Relaxed surfaces of Ag2HgSnTe2S2 (C2)

Miller indices refer to the conventional cell with roughly a = 13.4 Å, b = 6.0 Å, c = 6.0 Å, beta = 114.7°. A slab's termination, or an adsorbate's site, needn't be the most stable one. Unless it was free, the lattice is the bulk crystal's, which may come from another functional.

A (100) slab with CO added as an adsorbate (4 Ag, 1 C, 2 Hg, 1 O, 4 S, 2 Sn and 4 Te atoms), relaxed in RPBE with the first 11 atoms held:
18
Lattice="6.2597 0 0 0 6.2993 0 0 0 27.0554" pbc="T T F"
Ag 5.886 6.153 7.162
Te 1.379 1.826 7.286
S 4.341 4.398 7.67
Hg 2.788 6.266 8.992
Sn 5.876 3.139 9.153
S 4.593 1.575 10.578
Te 1.278 4.68 10.868
Ag 3.027 2.845 12.185
Ag 6.157 0.438 12.37
Te 4.408 4.903 13.688
S 1.463 1.709 13.978
Sn 2.751 0.141 15.391
Hg 5.954 3.331 15.539
S 1.264 5.123 16.859
Te 4.494 1.501 17.231
Ag 2.773 3.49 17.963
C 2.319 3.304 20.137
O 1.72 2.663 20.875

A (100) slab (4 Ag, 2 Hg, 4 S, 2 Sn and 4 Te atoms), relaxed in RPBE with the first 11 atoms held:
16
Lattice="6.2597 0 0 0 6.2993 0 0 0 27.0554" pbc="T T F"
Ag 5.886 6.153 7.162
Te 1.379 1.826 7.286
S 4.341 4.398 7.67
Hg 2.788 6.266 8.992
Sn 5.876 3.139 9.153
S 4.593 1.575 10.578
Te 1.278 4.68 10.868
Ag 3.027 2.845 12.185
Ag 6.157 0.438 12.37
Te 4.408 4.903 13.688
S 1.463 1.709 13.978
Sn 2.747 0.145 15.398
Hg 5.907 3.322 15.553
S 1.214 5.181 16.876
Te 4.526 1.452 17.258
Ag 2.774 3.432 17.372
